Relaxed crystal structures

Zn2MnO3 (P31m), relaxed in r2SCAN+U:
{"group": "P31m", "cell": {"a": 5.673, "c": 5.301}, "sites": [["Zn", "1a", 0, 0, 0], ["Mn", "2b", "1/3", "2/3", -0.0002], ["Zn", "3c", 0.3299, 0, 0.5003], ["O", "1a", 0, 0, 0.3745], ["O", "2b", "1/3", "2/3", 0.3914], ["O", "3c", 0.3235, 0, 0.8722]]}

Cd2MnO3 (P31m), relaxed in r2SCAN+U:
{"group": "P31m", "cell": {"a": 6.137, "c": 5.616}, "sites": [["Cd", "1a", 0, 0, 0], ["Mn", "2b", "1/3", "2/3", 0.0006], ["Cd", "3c", 0.3392, 0, 0.5058], ["O", "1a", 0, 0, 0.3942], ["O", "2b", "1/3", "2/3", 0.3652], ["O", "3c", 0.3505, 0, 0.901]]}

Zn7Mn2O9 (P31m), relaxed in r2SCAN+U:
{"group": "P31m", "cell": {"a": 5.616, "c": 7.984}, "sites": [["Zn", "1a", 0, 0, 0], ["Mn", "2b", "1/3", "2/3", 0.0011], ["Zn", "3c", 0.3317, 0, 0.3366], ["Zn", "3c", 0.6674, 0, 0.664], ["O", "1a", 0, 0, 0.2492], ["O", "2b", "1/3", "2/3", 0.2589], ["O", "3c", 0.3335, 0, 0.5835], ["O", "3c", 0.6752, 0, 0.9103]]}

Mg7Mn2O9 (P-31m), relaxed in r2SCAN+U:
{"group": "P-31m", "cell": {"a": 5.222, "c": 7.398}, "sites": [["Mg", "1a", 0, 0, 0], ["Mn", "2c", "1/3", "2/3", 0], ["Mg", "6k", 0.3329, 0, 0.3366], ["O", "6k", 0.6751, 0, 0.1753], ["O", "1b", 0, 0, 0.5], ["O", "2d", "1/3", "2/3", 0.5]]}

Mn2In4O9 (Cm), relaxed in r2SCAN+U:
{"group": "Cm", "cell": {"a": 5.929, "b": 10.287, "c": 6.311, "beta": 108.09}, "sites": [["In", "2a", 0, 0, 0], ["Mn", "4b", -0.0059, 0.3308, 0.0031], ["In", "2a", 0.4946, 0, 0.5], ["In", "4b", 0.4903, 0.3319, 0.4906], ["O", "2a", 0.3505, 0, 0.0072], ["O", "4b", 0.3283, 0.3284, 0.0206], ["O", "2a", 0.1203, 0, 0.3542], ["O", "2a", 0.8741, 0, 0.65], ["O", "4b", 0.0995, 0.3322, 0.3286], ["O", "4b", 0.8897, 0.3287, 0.6803]]}

Zn7Mn2O9 (Cm), relaxed in r2SCAN+U:
{"group": "Cm", "cell": {"a": 5.634, "b": 9.759, "c": 8.161, "beta": 103.32}, "sites": [["Zn", "2a", 0, 0, 0], ["Mn", "4b", 0.0012, 0.3329, 0.0004], ["Zn", "2a", 0.4436, 0, 0.3361], ["Zn", "4b", 0.4472, 0.3341, 0.3365], ["Zn", "2a", 0.2207, 0, 0.6653], ["Zn", "4b", 0.2222, 0.3343, 0.6625], ["O", "2a", 0.0836, 0, 0.2506], ["O", "4b", 0.0875, 0.3334, 0.2604], ["O", "2a", 0.5261, 0, 0.5845], ["O", "4b", 0.5301, 0.3332, 0.5848], ["O", "2a", 0.2962, 0, 0.9133], ["O", "4b", 0.3088, 0.3378, 0.9112]]}
